Relaxed structures: Fm-3m Al(100) on P-3m1 SrMg2N2(10-11)

16 cells of Al(100) on 5 of SrMg2N2(10-11), with [012] along [1-10-1]; the film is strained by +1.3% and −0.8% in the plane and −0.1% along its normal. The learned potential PET-MAD placed the film on the substrate, for up to three pairs of terminations. DFT then relaxed up to 6 Å on each side of the interface, with the rest of the substrate held and the rest of the film rigid, and the same atoms of each slab alone.

The interface (Al96Mg70N70Sr35), relaxed in r2SCAN+rVV10:
271
Lattice="-5.404 -7.0607 0 12.6093 -7.0607 0 0 0 44.8" pbc="T T F"
Mg 3.599 -11.346 6.93
Mg 7.202 -11.346 6.93
Mg -1.805 -4.285 6.93
Mg 1.798 -4.285 6.93
Mg 5.4 -4.285 6.93
N 1.799 -10.405 7.437
N 5.402 -10.405 7.437
N 9.004 -10.405 7.437
Sr 0.003 -8.206 7.392
Sr 3.606 -8.206 7.392
Sr 7.208 -8.206 7.392
Sr 10.811 -8.206 7.392
N -0.002 -3.344 7.437
N 3.6 -3.344 7.437
Sr 1.804 -1.145 7.392
N 7.204 -13.306 7.841
N -1.803 -6.245 7.841
N 1.8 -6.245 7.841
N 5.402 -6.245 7.841
N 9.005 -6.245 7.841
Mg 5.401 -12.379 8.521
Mg -3.606 -5.318 8.521
Mg -0.003 -5.318 8.521
Mg 3.599 -5.318 8.521
Mg 7.202 -5.318 8.521
Mg 1.8 -9.897 9.516
Mg 5.403 -9.897 9.516
Mg 9.006 -9.897 9.516
Mg -0.001 -2.837 9.516
Mg 3.602 -2.837 9.516
N -0.001 -8.95 10.207
N 3.602 -8.95 10.207
N 7.205 -8.95 10.207
N 10.807 -8.95 10.207
N 1.801 -1.889 10.207
Sr 7.205 -13.992 10.397
Sr -1.802 -6.932 10.397
Sr 1.801 -6.932 10.397
Sr 5.404 -6.932 10.397
Sr 9.007 -6.932 10.397
N 5.404 -11.894 10.576
N -3.603 -4.833 10.576
N 0 -4.833 10.576
N 3.603 -4.833 10.576
N 7.205 -4.833 10.576
Mg 3.602 -10.938 11.214
Mg 7.204 -10.938 11.214
Mg -1.802 -3.877 11.214
Mg 1.8 -3.877 11.214
Mg 5.403 -3.877 11.214
Mg 0 -8.533 12.348
Mg 3.603 -8.533 12.348
Mg 7.205 -8.533 12.348
Mg 10.808 -8.533 12.348
Mg 1.801 -1.472 12.348
N -1.801 -7.57 13.033
N 1.801 -7.57 13.033
N 5.404 -7.57 13.033
N 9.007 -7.57 13.033
N 0 -0.509 13.033
Sr 5.404 -12.575 13.18
Sr -3.603 -5.515 13.18
Sr 0 -5.515 13.18
Sr 3.603 -5.515 13.18
Sr 7.205 -5.515 13.18
N 3.603 -10.52 13.327
N 7.205 -10.52 13.327
N -1.801 -3.459 13.327
N 1.801 -3.459 13.327
N 5.404 -3.46 13.327
Mg 1.801 -9.557 14.012
Mg 5.404 -9.557 14.012
Mg 9.007 -9.557 14.012
Mg 0 -2.497 14.012
Mg 3.603 -2.497 14.012
Mg -1.801 -7.154 15.147
Mg 1.801 -7.154 15.147
Mg 5.404 -7.154 15.147
Mg 9.007 -7.154 15.147
Mg 0 -0.093 15.147
N -3.603 -6.191 15.832
N 0 -6.191 15.832
N 3.603 -6.191 15.832
N 7.205 -6.191 15.832
N 10.808 -6.191 15.832
Sr 3.603 -11.197 15.979
Sr 7.205 -11.197 15.979
Sr -1.801 -4.136 15.979
Sr 1.801 -4.136 15.979
Sr 5.404 -4.136 15.979
N 1.801 -9.142 16.126
N 5.404 -9.142 16.126
N 9.007 -9.142 16.126
N 0 -2.081 16.126
N 3.603 -2.081 16.126
Mg 0 -8.178 16.811
Mg 3.603 -8.178 16.811
Mg 7.205 -8.178 16.811
Mg 10.808 -8.178 16.811
Mg 1.801 -1.118 16.811
Mg 5.404 -12.836 17.946
Mg -3.603 -5.776 17.946
Mg 0 -5.776 17.946
Mg 3.603 -5.776 17.946
Mg 7.205 -5.776 17.946
N 3.603 -11.873 18.631
N 7.205 -11.873 18.631
N -1.801 -4.812 18.631
N 1.801 -4.812 18.631
N 5.404 -4.812 18.631
Sr 1.801 -9.818 18.778
Sr 5.404 -9.818 18.778
Sr 9.007 -9.818 18.778
Sr 0 -2.757 18.778
Sr 3.603 -2.757 18.778
N -3.603 -7.763 18.925
N 0 -7.763 18.925
N 3.603 -7.763 18.925
N 7.205 -7.763 18.925
N 10.808 -7.763 18.925
Mg 7.205 -13.861 19.61
Mg -1.801 -6.8 19.61
Mg 1.801 -6.8 19.61
Mg 5.404 -6.8 19.61
Mg 9.007 -6.8 19.61
Mg 3.606 -11.458 20.742
Mg 7.206 -11.459 20.744
Mg -1.805 -4.399 20.752
Mg 1.809 -4.394 20.754
Mg 5.396 -4.404 20.77
N 5.403 -10.502 21.3
N -0.002 -3.438 21.332
N 1.8 -10.557 21.439
N 3.605 -3.471 21.432
N 9.01 -10.541 21.454
Sr -0.011 -8.404 21.568
Sr 3.597 -8.368 21.555
Sr 7.235 -8.411 21.569
Sr 10.798 -8.411 21.567
Sr 1.796 -1.305 21.57
N 7.218 -13.448 21.744
N 8.994 -6.393 21.747
N -1.815 -6.383 21.765
N 1.814 -6.388 21.765
N 5.407 -6.382 21.799
Mg 5.407 -12.556 22.417
Mg -0.002 -5.454 22.43
Mg 7.213 -5.47 22.425
Mg -3.615 -5.444 22.443
Mg 3.61 -5.443 22.486
Mg 5.376 -10.072 23.294
Mg 0.009 -2.974 23.342
Mg 1.844 -10.013 23.447
Mg 9.024 -10.015 23.515
Mg 3.555 -2.928 23.451
N 3.626 -9.078 24.029
N 7.182 -9.099 24.023
N 0.002 -9.027 24.03
N 10.828 -9.059 24.064
N 1.778 -1.992 24.06
N 5.368 -11.958 24.397
N 0.005 -4.865 24.434
Sr 5.452 -7.351 24.628
Sr 1.722 -7.176 24.611
Sr -1.778 -7.106 24.664
Sr 9.091 -7.146 24.7
N 3.613 -4.822 24.669
Sr -0.051 -0.179 24.697
N -3.606 -4.812 24.807
N 7.218 -4.811 24.873
Mg 7.026 -10.92 25.073
Mg 3.767 -10.888 25.161
Mg -1.606 -3.784 25.205
Mg 1.637 -3.804 25.19
Mg 5.414 -3.605 25.224
Al 3.699 -5.284 26.459
Al 7.136 -5.11 26.741
Al -3.636 -4.936 26.685
Al 9.812 -9.122 27.748
Al 7.246 -7.938 27.743
Al 0.83 -9.13 27.816
Al 10.79 -6.426 27.847
Al -1.042 -5.429 27.808
Al -0.055 -2.782 27.842
Al 6.43 -10.773 27.875
Al 3.586 -9.977 27.881
Al -1.796 -8.103 27.947
Al 4.506 -7.322 27.896
Al -4.493 -7.214 27.933
Al 1.63 -6.397 27.906
Al 2.579 -3.57 28.032
Al 4.499 -11.681 29.803
Al 1.763 -10.842 29.751
Al 8.111 -9.89 29.829
Al 5.425 -9.037 29.828
Al 2.645 -8.168 29.815
Al 11.662 -8.131 29.85
Al 8.978 -7.222 29.802
Al 6.275 -6.345 29.785
Al 3.556 -5.495 29.794
Al -1.852 -3.705 29.83
Al 7.21 -12.528 29.865
Al -0.048 -7.258 29.88
Al -2.726 -6.32 29.868
Al 0.81 -4.595 29.853
Al 4.496 -2.86 29.859
Al 1.736 -1.906 29.919
Al 8.969 -11.637 31.831
Al 6.255 -10.772 31.832
Al 3.559 -9.9 31.811
Al 0.884 -9.029 31.829
Al 9.865 -8.982 31.828
Al -1.828 -8.144 31.832
Al 7.176 -8.137 31.811
Al 4.482 -7.266 31.81
Al 1.794 -6.373 31.825
Al 10.787 -6.357 31.831
Al -0.936 -5.483 31.844
Al 8.08 -5.484 31.799
Al 5.374 -4.616 31.814
Al 2.655 -3.719 31.837
Al -0.064 -2.833 31.843
Al -4.549 -7.246 31.864
Al 7.171 -12.545 33.841
Al 4.469 -11.662 33.841
Al 1.767 -10.78 33.841
Al 8.072 -9.897 33.841
Al 5.37 -9.015 33.841
Al 2.668 -8.132 33.841
Al 11.675 -8.132 33.841
Al -0.034 -7.249 33.841
Al 8.973 -7.249 33.841
Al -2.736 -6.367 33.841
Al 6.271 -6.367 33.841
Al 3.569 -5.484 33.841
Al 0.867 -4.602 33.841
Al -1.835 -3.719 33.841
Al 4.469 -2.837 33.841
Al 1.767 -1.954 33.841
Al 8.972 -11.664 35.85
Al 6.27 -10.781 35.85
Al 3.568 -9.898 35.85
Al 0.866 -9.016 35.85
Al 9.872 -9.016 35.85
Al -1.836 -8.133 35.85
Al 7.17 -8.133 35.85
Al -4.538 -7.251 35.85
Al 4.468 -7.251 35.85
Al 1.766 -6.368 35.85
Al 10.773 -6.368 35.85
Al -0.936 -5.485 35.85
Al 8.071 -5.485 35.85
Al 5.369 -4.603 35.85
Al 2.667 -3.72 35.85
Al -0.035 -2.838 35.85
Al 7.171 -12.548 37.877
Al 4.47 -11.665 37.877
Al 1.768 -10.783 37.877
Al 8.072 -9.9 37.877
Al 5.37 -9.017 37.877
Al 2.668 -8.135 37.877
Al 11.675 -8.135 37.877
Al -0.034 -7.252 37.877
Al 8.973 -7.252 37.877
Al -2.736 -6.37 37.877
Al 6.271 -6.37 37.877
Al 3.569 -5.487 37.877
Al 0.867 -4.604 37.877
Al -1.835 -3.722 37.877
Al 4.47 -2.839 37.877
Al 1.768 -1.957 37.877

The strained slab of Fm-3m Al(100) alone (Al96), relaxed in r2SCAN+rVV10:
96
Lattice="-5.404 -7.0607 0 12.6093 -7.0607 0 0 0 24" pbc="T T F"
Al 8.975 -11.651 6.956
Al 6.274 -10.768 6.955
Al 3.571 -9.886 6.958
Al 0.869 -9.004 6.958
Al 9.875 -9.003 6.956
Al -1.833 -8.121 6.957
Al 7.173 -8.12 6.957
Al -4.536 -7.238 6.956
Al 4.472 -7.239 6.957
Al 1.769 -6.355 6.957
Al 10.776 -6.356 6.955
Al -0.931 -5.473 6.958
Al 8.074 -5.473 6.958
Al 5.372 -4.591 6.956
Al 2.669 -3.707 6.956
Al -0.032 -2.824 6.956
Al 7.173 -12.533 8.982
Al 4.47 -11.651 8.982
Al 1.768 -10.768 8.982
Al 8.073 -9.885 8.981
Al 5.372 -9.002 8.981
Al 2.669 -8.121 8.982
Al 11.675 -8.12 8.982
Al -0.033 -7.238 8.982
Al 8.973 -7.237 8.982
Al -2.735 -6.355 8.982
Al 6.271 -6.355 8.982
Al 3.57 -5.472 8.982
Al 0.868 -4.59 8.982
Al -1.834 -3.707 8.982
Al 4.47 -2.824 8.982
Al 1.768 -1.942 8.982
Al 8.974 -11.651 10.99
Al 6.272 -10.768 10.988
Al 3.569 -9.885 10.989
Al 0.868 -9.002 10.988
Al 9.875 -9.002 10.989
Al -1.834 -8.121 10.99
Al 7.173 -8.12 10.989
Al -4.536 -7.237 10.989
Al 4.471 -7.237 10.99
Al 1.769 -6.354 10.989
Al 10.774 -6.356 10.989
Al -0.934 -5.471 10.989
Al 8.073 -5.474 10.989
Al 5.371 -4.592 10.989
Al 2.669 -3.708 10.99
Al -0.033 -2.825 10.99
Al 7.173 -12.533 13.009
Al 4.471 -11.65 13.009
Al 1.769 -10.767 13.009
Al 8.073 -9.885 13.009
Al 5.371 -9.002 13.009
Al 2.669 -8.12 13.009
Al 11.676 -8.12 13.009
Al -0.033 -7.237 13.009
Al 8.974 -7.237 13.009
Al -2.735 -6.354 13.009
Al 6.272 -6.354 13.009
Al 3.57 -5.472 13.009
Al 0.868 -4.589 13.009
Al -1.834 -3.707 13.009
Al 4.471 -2.824 13.009
Al 1.769 -1.941 13.009
Al 8.973 -11.651 15.019
Al 6.271 -10.768 15.019
Al 3.569 -9.886 15.019
Al 0.867 -9.003 15.019
Al 9.874 -9.003 15.019
Al -1.835 -8.121 15.019
Al 7.172 -8.121 15.019
Al -4.537 -7.238 15.019
Al 4.47 -7.238 15.019
Al 1.768 -6.356 15.019
Al 10.774 -6.356 15.019
Al -0.934 -5.473 15.019
Al 8.072 -5.473 15.019
Al 5.37 -4.59 15.019
Al 2.668 -3.708 15.019
Al -0.034 -2.825 15.019
Al 7.173 -12.535 17.045
Al 4.471 -11.653 17.045
Al 1.769 -10.77 17.045
Al 8.074 -9.887 17.045
Al 5.372 -9.005 17.045
Al 2.67 -8.122 17.045
Al 11.676 -8.122 17.045
Al -0.032 -7.24 17.045
Al 8.974 -7.24 17.045
Al -2.735 -6.357 17.045
Al 6.272 -6.357 17.045
Al 3.57 -5.474 17.045
Al 0.868 -4.592 17.045
Al -1.834 -3.709 17.045
Al 4.471 -2.827 17.045
Al 1.769 -1.944 17.045
